Relaxed point defects in TeS2CdHg2 (Cc)

Each is one defect in a periodic cell, named by the atoms that it adds and removes. Nearby atoms may have rearranged, and its site needn't be the most stable one. Unless it was free, the lattice is the bulk crystal's, which may come from another functional.

Cd in place of one S atom (Cd9Hg16S15Te8, charge -4), loosely relaxed in r2SCAN+rVV10:
48
Lattice="-6.2079 -6.4617 7.0161 6.2079 -6.4617 -7.0161 8.7007 -6.4617 7.0242" pbc="T T T"
Te 5.031 -7.508 -3.639
S 8.808 -9.531 -3.467
Hg 3.654 -9.626 -2.63
Hg 3.83 -5.223 -2.627
Cd 7.597 -7.521 -2.493
Cd 0.827 -4.594 -0.325
Te 7.58 -11.631 0.045
S 3.403 -9.786 -0.036
S 7.406 -7.576 0.042
Te 3.814 -5.108 0.19
Hg 5.83 -9.548 0.711
Hg 2.537 -7.515 0.756
Cd 2.507 -12.012 0.885
Hg 1.643 -2.311 0.932
Cd 10.292 -11.817 0.99
S 5.975 -9.47 3.28
S -1.193 -9.637 3.369
S 9.877 -16.053 3.527
Te 6.279 -14.029 3.522
S 2.488 -11.891 3.482
S 10.106 -11.817 3.466
Te 2.37 -7.518 3.557
S 6.338 -5.417 3.569
S -1.326 -5.402 3.783
Hg 5.009 -11.606 4.196
Hg 1.19 -5.036 4.221
Cd 8.953 -13.835 4.442
Hg 1.088 -9.922 4.405
Hg 4.929 -16.374 4.453
Cd -2.277 -7.669 4.507
Cd 5.042 -7.428 4.467
Hg 8.23 -9.72 4.731
S 5.221 -16.281 6.995
S 8.687 -13.617 7.026
Te 4.768 -11.959 6.976
S 1.27 -9.802 7.011
S -2.262 -7.47 7.024
S 4.872 -7.478 6.975
Te 8.499 -18.95 7.164
Hg 8.133 -16.146 7.383
Hg 7.347 -9.005 7.509
Hg 0.171 -7.592 7.709
Hg 3.696 -14.47 7.754
Hg 3.721 -9.513 7.891
Cd 0.263 -11.899 8.044
Cd 7.253 -11.642 8.302
Te 3.803 -14.102 10.485
Hg 2.678 -11.74 11.532

Cd in place of one S atom (Cd9Hg16S15Te8, charge -1, atomic moments summing to 0.6 μB), loosely relaxed in r2SCAN+rVV10:
48
Lattice="-6.2079 -6.4617 7.0161 6.2079 -6.4617 -7.0161 8.7007 -6.4617 7.0242" pbc="T T T"
Te 4.94 -7.627 -3.676
S 8.667 -9.635 -3.412
Hg 3.94 -5.202 -2.699
Cd 7.516 -7.516 -2.54
Hg 3.767 -9.74 -2.317
Hg 0.954 -9.031 -0.428
Cd 0.886 -6.308 -0.136
S 7.374 -7.567 0.022
Te 7.561 -11.828 0.067
Te 3.703 -5.616 0.061
S 0.056 -3.754 0.061
S 3.628 -9.719 0.212
Cd 10.289 -11.846 0.939
Hg 6.055 -9.626 0.892
Cd 2.522 -11.885 1.015
Cd 6.419 -5.441 1.028
Hg 2.742 -3.214 1.051
Te 2.489 -7.618 2.995
S 10.067 -11.837 3.499
S -1.207 -9.552 3.55
S 6.188 -9.602 3.532
Te 6.317 -14.069 3.638
S 2.444 -11.883 3.577
S 6.183 -5.395 3.552
S -1.245 -5.379 3.826
Cd 9.092 -14.062 4.132
Hg 4.926 -11.691 4.22
Hg 1.379 -5.473 4.279
Hg 8.563 -9.945 4.443
Hg 1.277 -9.649 4.399
Cd 4.96 -7.5 4.385
Hg 4.851 -16.317 4.555
Cd -2.336 -7.557 4.6
S 5.004 -7.512 6.939
Te 4.754 -11.854 7.025
S 1.131 -9.784 6.998
S 5.124 -16.183 7.092
S -2.532 -7.509 7.141
Te 8.491 -18.081 7.222
Hg 7.744 -7.862 7.399
Hg 3.583 -14.334 7.835
Hg 3.598 -9.432 7.763
Hg -0.04 -7.674 7.842
Hg 7.324 -14.626 8.185
Cd 7.19 -11.84 8.356
S 3.86 -9.782 10.363
Te 3.695 -14.076 10.649
Hg 2.438 -11.663 11.425

Cd in place of one S atom (Cd9Hg16S15Te8, charge -3, atomic moments summing to 0.6 μB), loosely relaxed in r2SCAN+rVV10:
48
Lattice="-6.2079 -6.4617 7.0161 6.2079 -6.4617 -7.0161 8.7007 -6.4617 7.0242" pbc="T T T"
Te 4.998 -7.627 -3.782
S 8.807 -9.559 -3.417
Hg 3.872 -5.308 -2.774
Hg 3.633 -9.656 -2.575
Cd 7.533 -7.54 -2.538
Cd 0.95 -4.618 -0.359
Te 7.553 -11.68 0.039
S 3.48 -9.789 -0.007
S 7.374 -7.54 0.013
S -0.004 -7.232 0.022
Te 3.851 -5.17 0.066
Hg 5.913 -9.565 0.779
Hg 2.563 -7.535 0.781
Cd 2.515 -11.987 0.889
Cd 10.222 -11.787 1.043
Hg 1.728 -2.338 0.997
S -1.205 -9.635 3.374
S 5.966 -9.509 3.358
S 9.866 -16.061 3.547
Te 6.249 -14.049 3.548
S 2.459 -11.907 3.489
S 10.025 -11.794 3.552
Te 2.397 -7.526 3.575
S -1.323 -5.373 3.646
S 6.299 -5.434 3.599
Hg 4.959 -11.656 4.249
Hg 1.164 -5.062 4.216
Hg 1.093 -9.917 4.39
Hg 4.921 -16.384 4.53
Cd 8.913 -13.879 4.47
Cd -2.252 -7.618 4.467
Hg 8.282 -9.702 4.618
Cd 5.045 -7.45 4.56
Te 4.78 -11.884 7.044
S 1.256 -9.801 7.013
S -2.28 -7.443 6.981
S 5.192 -16.255 7.071
S 4.911 -7.442 7.077
Te 8.497 -18.836 7.167
Hg 7.542 -8.852 7.236
Hg 8.058 -16.121 7.502
Hg 3.636 -14.417 7.709
Hg 0.123 -7.628 7.747
Hg 3.669 -9.436 7.916
Cd 0.264 -11.876 8.092
Cd 7.342 -11.618 8.15
Te 3.789 -14.107 10.493
Hg 2.631 -11.736 11.503

Cd in place of one Te atom (Cd9Hg16S16Te7, charge -2), relaxed in r2SCAN+rVV10:
48
Lattice="-6.2079 -6.4617 7.0161 6.2079 -6.4617 -7.0161 8.7007 -6.4617 7.0242" pbc="T T T"
Te 4.992 -7.604 -3.855
S 8.585 -9.608 -3.578
Hg 3.701 -5.465 -2.662
Hg 10.937 -9.994 -2.646
Hg 3.657 -9.706 -2.642
Cd 7.464 -7.557 -2.514
S 11.099 -9.83 -0.071
Te 7.399 -11.883 0.038
S 3.618 -9.943 -0.013
S 7.355 -7.611 0.029
Te 3.677 -5.492 0.121
Hg 2.281 -7.911 0.747
Hg 2.266 -3.176 0.762
Cd 10.107 -11.933 0.905
Hg 6.006 -9.627 0.947
Cd 2.33 -11.956 1.032
Cd 6.379 -5.457 0.969
Cd 0.06 -10.603 1.902
S 9.948 -11.819 3.465
S 6.235 -9.613 3.53
S 6.058 -5.51 3.474
S -1.284 -5.398 3.527
S 9.899 -16.155 3.587
Te 6.194 -14.126 3.588
Te 2.422 -7.686 3.567
S 2.515 -11.934 3.693
S -1.253 -9.682 3.886
Hg 5.037 -11.698 4.326
Hg 1.182 -5.237 4.252
Cd 8.945 -13.946 4.398
Cd -2.377 -7.479 4.47
Hg 8.708 -9.83 4.552
Cd 5.076 -7.585 4.567
Hg 1.244 -9.928 4.795
Hg 7.641 -16.381 6.504
S 8.645 -13.865 6.941
Te 4.925 -11.802 7.111
S 8.544 -9.666 7.077
S -2.632 -7.507 7.056
S 5.204 -7.442 7.078
Hg 8.476 -6.82 7.195
S 1.326 -9.77 7.3
Hg 3.672 -14.243 7.693
Hg -0.191 -7.766 7.81
Cd 7.618 -11.825 7.992
Hg 3.946 -9.345 8.093
Te 3.683 -13.971 10.506
Hg 2.248 -11.829 11.74

Cd in place of one Te atom (Cd9Hg16S16Te7, charge -4), loosely relaxed in r2SCAN+rVV10:
48
Lattice="-6.2079 -6.4617 7.0161 6.2079 -6.4617 -7.0161 8.7007 -6.4617 7.0242" pbc="T T T"
Te 5.004 -7.733 -3.757
Hg 3.814 -5.325 -2.966
Hg 10.899 -9.916 -2.726
Hg 3.617 -9.747 -2.487
Cd 7.485 -7.529 -2.498
S 11.016 -9.771 -0.204
S 0.111 -7.479 -0.104
Te 3.822 -5.277 -0.133
Te 7.367 -11.871 -0.024
S 7.514 -7.495 0.033
S 3.785 -9.84 0.096
Hg 0.153 -0.614 0.06
Cd 0.326 -9.969 0.466
Hg 2.621 -7.617 0.717
Hg 2.274 -3.095 0.723
Cd 10.037 -11.905 0.768
Hg 6.165 -9.47 0.87
Cd 2.242 -11.833 1.066
Hg 13.084 -11.602 1.067
S 9.946 -11.902 3.371
S 5.946 -5.473 3.366
S 2.32 -3.129 3.379
Te 6.235 -14.112 3.514
S 6.294 -9.624 3.489
Te 2.427 -7.645 3.514
S -1.347 -5.45 3.519
S -1.303 -9.493 3.574
S 2.487 -11.906 3.668
Hg 5.018 -11.678 4.23
Hg 1.126 -5.232 4.178
Cd 8.96 -14.029 4.373
Hg 0.997 -9.942 4.464
Hg 8.834 -9.86 4.456
Cd 5.095 -7.597 4.452
Cd -2.475 -7.514 4.571
Te 4.923 -11.869 7.032
S 8.571 -9.928 7.004
S 1.418 -9.778 7.045
S 5.087 -7.492 6.961
S -2.532 -7.452 7.142
Hg -0.088 -7.873 7.714
Cd 0.264 -11.83 7.939
Hg 3.819 -14.333 8.024
Cd 7.56 -12.017 7.998
Hg 4.003 -9.41 8.082
S 3.721 -9.748 10.546
Te 3.533 -13.798 10.703
Hg 1.773 -11.257 12.2

Cd in place of one Te atom (Cd9Hg16S16Te7, charge -1, atomic moments summing to 0.6 μB), relaxed in r2SCAN+rVV10:
48
Lattice="-6.2079 -6.4617 7.0161 6.2079 -6.4617 -7.0161 8.7007 -6.4617 7.0242" pbc="T T T"
Te 4.959 -7.629 -3.83
S 8.562 -9.59 -3.582
Hg 10.902 -9.947 -2.651
Hg 3.62 -9.781 -2.672
Hg 3.685 -5.472 -2.631
Cd 7.447 -7.52 -2.536
S 11.068 -9.794 -0.06
Te 7.401 -11.864 0.005
S 3.613 -9.95 -0.028
S 7.379 -7.577 0.009
Te 3.725 -5.548 0.137
Hg 0.016 -0.485 0.254
Hg 2.231 -7.94 0.7
Hg 2.28 -3.275 0.788
Cd 2.666 -12.115 0.918
Cd 10.105 -11.923 0.906
Hg 6.055 -9.59 0.921
Cd 6.399 -5.483 1.069
Cd 0.117 -11.048 1.946
S 2.359 -11.838 3.518
S 9.947 -11.82 3.466
S 6.207 -9.58 3.507
Te 2.46 -7.665 3.519
S -1.294 -5.419 3.483
S 9.855 -16.115 3.616
Te 6.132 -14.063 3.616
S 6.113 -5.457 3.587
S -1.244 -9.751 3.705
Hg 1.175 -5.253 4.214
Hg 4.918 -11.62 4.251
Cd 8.883 -13.908 4.411
Cd -2.377 -7.544 4.353
Hg 8.704 -9.819 4.451
Cd 5.093 -7.557 4.611
Hg 1.111 -9.689 4.844
Hg 7.554 -16.304 6.835
S 8.605 -13.831 6.949
S -2.496 -7.702 6.946
Te 4.863 -11.787 7.043
S 8.581 -9.658 7.012
S 5.207 -7.438 7.115
S 1.34 -9.816 7.313
Hg 3.678 -14.215 7.797
Cd 7.544 -11.767 7.949
Hg -0.085 -7.764 7.856
Hg 3.933 -9.35 8.094
Te 3.621 -13.858 10.591
Hg 2.253 -11.635 11.907

Cd in place of one Te atom (Cd9Hg16S16Te7, charge -3, atomic moments summing to 0.6 μB), loosely relaxed in r2SCAN+rVV10:
48
Lattice="-6.2079 -6.4617 7.0161 6.2079 -6.4617 -7.0161 8.7007 -6.4617 7.0242" pbc="T T T"
Te 4.984 -7.728 -3.745
S 8.583 -9.597 -3.594
Hg 3.837 -5.312 -2.923
Hg 10.933 -9.9 -2.6
Hg 3.622 -9.784 -2.542
Cd 7.487 -7.52 -2.529
S 11.043 -9.724 -0.083
Te 3.85 -5.316 -0.071
Te 7.296 -11.87 -0.013
S 7.373 -7.527 0.02
S 3.636 -9.851 0.061
Cd 0.18 -9.975 0.255
Hg 0.251 -0.677 0.26
Hg 2.521 -7.599 0.747
Cd 9.955 -11.831 0.826
Hg 2.307 -3.158 0.775
Hg 6.053 -9.539 0.924
Cd 2.37 -11.919 0.971
Hg 13.075 -11.687 1.002
S 9.967 -11.844 3.415
Te 6.207 -14.084 3.544
S -1.246 -9.553 3.478
S 6.236 -9.604 3.52
Te 2.467 -7.628 3.542
S -1.342 -5.463 3.511
S 6.158 -5.385 3.532
S 2.429 -11.882 3.564
Hg 4.927 -11.672 4.203
Hg 1.13 -5.23 4.186
Cd 8.942 -13.964 4.363
Hg 1.01 -9.893 4.52
Hg 8.748 -9.866 4.484
Cd -2.41 -7.586 4.509
Cd 5.137 -7.505 4.469
S 8.765 -13.921 6.916
Te 4.879 -11.881 7.01
S 8.572 -9.886 7.038
S 5.05 -7.383 6.976
S 1.41 -9.824 7.061
S -2.485 -7.532 7.079
Hg -0.052 -7.904 7.765
Hg 3.626 -14.266 7.931
Cd 7.511 -11.975 7.99
Hg 4.017 -9.396 7.959
Cd 0.26 -11.843 8.054
S 3.744 -9.62 10.452
Te 3.584 -13.849 10.667
Hg 2.26 -11.429 12.004
